Relaxed point defects in TiOsO3 (R-3)

Each is one defect in a periodic cell, named by the atoms that it adds and removes. Nearby atoms may have rearranged, and its site needn't be the most stable one. Unless it was free, the lattice is the bulk crystal's, which may come from another functional.

N in place of one O atom (NO47Os16Ti16, charge +1), loosely relaxed in r2SCAN+rVV10:
80
Lattice="-5.4011 3.1183 8.2286 -5.4011 -3.1183 -8.2286 0 -6.2366 8.2286" pbc="T T T"
Ti -5.301 -3.148 -6.451
Os -5.219 -3.231 -4.014
O -7.114 -3.144 -3.107
O -4.457 -1.536 -3.084
O -4.497 -4.8 -2.976
Ti -8.072 -1.587 -2.28
Ti -5.458 -6.327 -2.192
Ti -2.693 -1.523 -2.249
O -6.306 -1.545 -1.062
O -6.331 -4.713 -1.002
O -3.594 -3.116 -0.992
Os -5.424 -3.115 -0.063
Os -5.414 -6.235 0.125
Os -8.077 -1.556 0.06
Os -2.706 -1.557 0.106
O -4.457 -7.798 0.978
O -1.765 -3.135 1.033
O -9.909 -1.593 0.977
O -1.787 0.038 1.027
O -7.167 0.057 0.965
O -7.225 -6.278 1.088
O -4.552 -4.632 1.072
O -7.197 -3.132 1.064
O -4.55 -1.568 1.054
Ti -8.107 -4.686 1.891
Ti -2.737 -4.664 1.868
Ti -5.417 0.025 1.855
Ti -5.439 -3.075 2.277
N -9.012 0.112 3.004
O -6.151 -7.963 3.102
O -3.577 -6.199 3.062
O -6.335 -4.653 3.106
O -9.062 -3.133 3.111
O -3.606 -3.129 3.081
O -6.445 -1.498 3.096
O -0.82 -1.535 3.071
O -3.646 0.032 3.095
Os -5.397 -6.264 4.01
Os -2.675 -1.534 4.012
Os -8.305 -1.443 4.005
Os -2.708 -4.669 4.2
Os -8.106 -4.648 4.225
Os -5.434 -0.023 4.199
O -7.169 -6.253 5.13
O -1.766 -6.243 5.15
O -4.551 -4.692 5.124
O -1.804 -3.08 5.145
O -7.322 -2.97 5.147
O -4.466 -1.595 5.118
O -4.496 1.564 5.141
O -9.93 -4.71 5.173
O -7.276 -0.02 5.163
Ti -5.438 -3.115 5.954
Ti -5.397 -6.233 6.347
Ti -2.694 -1.564 6.358
Ti -8.091 -1.523 6.461
O -6.265 -4.634 7.147
O -8.964 -6.276 7.163
O -3.605 -6.26 7.203
O -0.874 -4.689 7.221
O -9.053 -3.068 7.231
O -3.621 -3.11 7.169
O -6.296 -1.594 7.187
O -3.558 0.013 7.173
O -6.34 1.573 7.193
Os -8.09 -4.652 8.093
Os -5.394 -0.001 8.121
Os -2.708 -4.679 8.16
Os -5.386 -3.113 8.3
O -7.225 -3.086 9.218
O -4.468 -4.671 9.284
O -4.491 -1.527 9.258
Ti -8.077 -4.622 10.444
Ti -2.642 -4.706 10.495
Ti -5.423 -0.037 10.474
O -6.295 -4.705 11.304
O -3.539 -3.106 11.333
O -6.332 -1.555 11.308
Os -5.388 -3.128 12.252
Ti -5.365 -3.151 14.582

N in place of one O atom (NO47Os16Ti16, atomic moments summing to 1 μB), loosely relaxed in r2SCAN+rVV10:
80
Lattice="-5.4011 3.1183 8.2286 -5.4011 -3.1183 -8.2286 0 -6.2366 8.2286" pbc="T T T"
Ti -5.366 -3.09 -6.422
Os -5.433 -3.151 -4.045
O -4.486 -4.729 -3.086
O -4.549 -1.555 -3.08
O -7.271 -3.095 -3.011
Ti -5.401 -6.254 -2.258
Ti -2.725 -1.58 -2.264
Ti -8.119 -1.528 -2.229
O -3.577 -3.119 -1.06
O -6.296 -4.703 -1.029
O -6.326 -1.518 -1.02
Os -5.399 -3.105 -0.094
Os -5.393 -6.225 0.085
Os -8.101 -1.557 0.1
Os -2.7 -1.573 0.074
O -4.468 -7.791 1.026
O -7.223 -6.253 1.031
O -4.498 -4.634 1.034
O -1.78 -3.158 1.013
O -7.159 -3.127 1.04
O -9.947 -1.59 0.986
O -4.518 -1.571 1.038
O -7.202 0.034 1.044
O -1.807 0.019 1.005
Ti -8.095 -4.669 1.865
Ti -2.69 -4.716 1.858
Ti -5.4 0.005 1.877
Ti -5.364 -3.114 2.246
O -8.991 -3.146 3.049
O -0.833 -1.554 3.023
O -6.303 -7.846 3.077
O -3.565 -6.233 3.082
O -6.317 -4.65 3.075
O -3.553 -3.124 3.08
O -6.268 -1.54 3.074
N -9.146 -0.082 3.109
O -3.613 0.031 3.076
Os -5.403 -6.239 4.018
Os -8.121 -1.537 3.963
Os -2.644 -1.527 4.009
Os -8.092 -4.662 4.196
Os -2.693 -4.679 4.197
Os -5.383 -0.009 4.205
O -1.776 -6.266 5.142
O -9.925 -4.696 5.136
O -4.524 -4.696 5.143
O -1.795 -3.073 5.139
O -4.407 -1.568 5.145
O -7.216 -0.039 5.148
O -4.506 1.596 5.146
O -7.177 -6.24 5.151
O -7.173 -3.094 5.176
Ti -5.393 -3.116 5.977
Ti -8.092 -1.572 6.324
Ti -5.397 -6.23 6.358
Ti -2.678 -1.543 6.378
O -9.015 -6.264 7.203
O -3.594 -6.274 7.181
O -6.263 -4.668 7.205
O -0.865 -4.657 7.187
O -9.023 -3.096 7.187
O -3.614 -3.086 7.19
O -6.293 -1.607 7.172
O -3.578 0.027 7.199
O -6.341 1.566 7.162
Os -8.095 -4.67 8.145
Os -2.697 -4.676 8.127
Os -5.412 -0.006 8.105
Os -5.39 -3.122 8.316
O -4.493 -1.521 9.247
O -4.465 -4.693 9.267
O -7.211 -3.142 9.26
Ti -5.391 -0.012 10.435
Ti -8.142 -4.772 10.513
Ti -2.694 -4.67 10.46
O -6.306 -4.726 11.319
O -3.565 -3.086 11.301
O -6.324 -1.538 11.293
Os -5.405 -3.119 12.238
Ti -5.407 -3.126 14.566

N in place of one O atom (NO113Os38Ti38, charge -1), relaxed in r2SCAN+rVV10:
190
Lattice="0 -12.4732 4.1143 5.4011 0 -12.3428 8.1016 7.7957 8.2286" pbc="T T T"
Ti 5.474 0.012 -10.468
Ti 5.398 -3.107 -10.105
O 4.535 -1.537 -9.267
N 7.159 -0.002 -9.209
Os 5.398 -6.231 -8.323
Os 5.399 -9.343 -8.14
Os 5.407 0.001 -8.148
O 6.339 -10.896 -7.203
O 6.298 -7.757 -7.194
O 6.272 -4.696 -7.193
O 3.597 -3.085 -7.19
O 6.319 -1.592 -7.179
O 3.536 -0.014 -7.154
O 8.989 -0.027 -7.179
O 6.282 1.602 -7.171
O 9.029 3.09 -7.197
Ti 5.401 -3.118 -6.356
Ti 8.09 1.54 -6.371
Ti 5.406 -6.238 -5.985
Ti 8.108 -1.575 -6.017
Ti 10.794 3.114 -5.991
O 4.469 -7.779 -5.152
O 7.203 -6.274 -5.151
O 7.228 0.011 -5.156
O 9.871 1.572 -5.153
O 7.203 3.086 -5.152
O 9.93 4.689 -5.151
O 4.503 -10.949 -5.146
O 7.221 -9.334 -5.144
O 4.529 -4.664 -5.147
O 7.169 -3.113 -5.15
O 4.496 -1.597 -5.141
O 9.907 -1.598 -5.144
Os 5.393 -9.352 -4.203
Os 2.699 -4.679 -4.208
Os 8.102 -4.683 -4.209
Os 5.401 -0.001 -4.211
Os 10.801 -0.002 -4.212
Os 8.101 -7.802 -4.02
Os 5.401 -3.122 -4.018
Os 10.802 -3.122 -4.011
Os 8.101 1.556 -4.03
O 3.621 -9.372 -3.071
O 6.27 -7.812 -3.075
O 3.598 -6.205 -3.077
O 9 -6.209 -3.071
O 6.33 -4.698 -3.078
O 3.569 -3.138 -3.077
O 8.969 -3.139 -3.077
O 6.303 -1.526 -3.081
O 11.7 -1.524 -3.078
O 3.632 -0.018 -3.075
O 9.029 -0.018 -3.083
O 6.276 1.542 -3.082
O 11.669 1.546 -3.084
O 9.001 3.149 -3.081
O 11.73 4.661 -3.082
Ti 2.694 -10.919 -2.234
Ti 5.399 -6.238 -2.242
Ti 10.801 -6.24 -2.238
Ti 2.7 -1.557 -2.239
Ti 8.101 -1.56 -2.246
Ti 10.802 3.12 -2.244
Ti 5.396 -9.356 -1.867
Ti 2.701 -4.677 -1.872
Ti 8.104 -4.682 -1.875
Ti 5.403 0.002 -1.872
Ti 10.802 0.001 -1.876
Ti 8.104 4.676 -1.875
O 4.465 -10.893 -1.023
O 4.526 -7.775 -1.032
O 1.768 -6.22 -1.037
O 7.17 -6.221 -1.034
O 4.501 -4.71 -1.037
O 9.9 -4.709 -1.035
O 1.829 -3.105 -1.034
O 7.231 -3.103 -1.037
O 12.632 -3.097 -1.034
O 4.478 -1.546 -1.041
O 9.87 -1.539 -1.041
O 1.796 -0.041 -1.034
O 7.206 -0.034 -1.038
O 12.597 -0.022 -1.044
O 4.539 1.579 -1.046
O 9.931 1.578 -1.038
O 7.177 3.135 -1.039
O 12.572 3.141 -1.036
O 9.908 4.647 -1.041
Os 2.697 -7.794 -0.09
Os 8.101 -7.797 -0.095
Os 5.403 -3.119 -0.095
Os 10.802 -3.117 -0.095
Os 2.707 1.565 -0.097
Os 8.102 1.56 -0.095
Os 10.808 6.238 -0.095
Os 2.697 -10.913 0.106
Os 5.4 -6.236 0.095
Os 10.802 -6.233 0.096
Os 2.706 -1.561 0.091
Os 8.101 -1.561 0.092
Os 5.4 3.122 0.09
Os 10.802 3.119 0.093
O 3.599 -9.317 1.039
O 0.927 -7.807 1.038
O 6.332 -7.811 1.034
O 3.571 -6.251 1.035
O 8.971 -6.253 1.035
O 0.897 -4.647 1.036
O 6.301 -4.644 1.038
O 11.702 -4.641 1.027
O 3.634 -3.136 1.036
O 9.031 -3.136 1.035
O 0.878 -1.6 1.019
O 6.272 -1.575 1.035
O 11.673 -1.574 1.033
O 3.618 0.037 1.016
O 9.001 0.033 1.034
O 6.332 1.549 1.033
O 11.73 1.543 1.037
O 8.972 3.103 1.036
O 9.036 6.221 1.038
Ti 5.403 -9.356 1.872
Ti 2.697 -4.676 1.873
Ti 8.101 -4.676 1.872
Ti 5.392 0.011 1.87
Ti 10.8 -0.004 1.872
Ti 8.102 4.68 1.874
Ti 2.7 -7.795 2.248
Ti 5.403 -3.114 2.24
Ti 10.816 -3.134 2.236
Ti 8.101 1.557 2.241
Ti 10.803 6.243 2.245
Ti 2.652 1.496 2.296
O 1.768 -9.328 3.076
O 4.505 -7.825 3.074
O 1.829 -6.214 3.079
O 7.232 -6.222 3.079
O 4.472 -4.658 3.08
O 9.871 -4.663 3.078
O 1.802 -3.152 3.075
O 7.203 -3.154 3.079
O 4.526 -1.543 3.076
O 9.934 -1.547 3.076
O 7.175 0.016 3.076
O 4.504 1.518 3.084
O 9.901 1.525 3.077
O 7.23 3.133 3.077
O 9.87 4.695 3.083
Os 5.401 -6.234 4.021
Os 8.104 -1.561 4.02
Os 2.688 -1.545 3.984
Os 5.399 3.112 4.017
Os 2.701 -4.675 4.21
Os 8.101 -4.68 4.209
Os 5.404 -0.01 4.207
Os 10.8 -0.002 4.208
Os 8.099 4.674 4.21
O 3.572 -9.363 5.137
O 6.3 1.586 5.147
O 9.03 3.099 5.149
O 6.3 -7.762 5.152
O 3.628 -6.254 5.151
O 6.275 -4.699 5.155
O 3.617 -3.118 5.189
O 8.995 -3.087 5.154
O 6.334 -1.587 5.153
O 8.973 -0.02 5.152
O 6.269 4.658 5.15
O 8.996 6.263 5.156
Ti 2.705 -7.819 5.981
Ti 5.395 -3.125 5.994
Ti 8.097 1.557 5.983
Ti 5.398 -6.242 6.358
Ti 8.098 -1.565 6.358
O 4.47 -7.782 7.195
O 7.201 -6.271 7.197
O 4.542 -4.676 7.214
O 9.921 -4.659 7.208
O 7.172 -3.105 7.203
O 9.892 -1.594 7.205
O 7.229 0.015 7.191
O 7.195 3.079 7.184
O 7.169 6.249 7.195
Os 8.098 -4.68 8.147
Os 8.097 4.67 8.13
Os 8.099 1.558 8.32
O 6.328 -4.696 9.277
O 8.97 -3.139 9.273
Ti 8.101 -1.559 10.101
Ti 8.103 -4.681 10.483
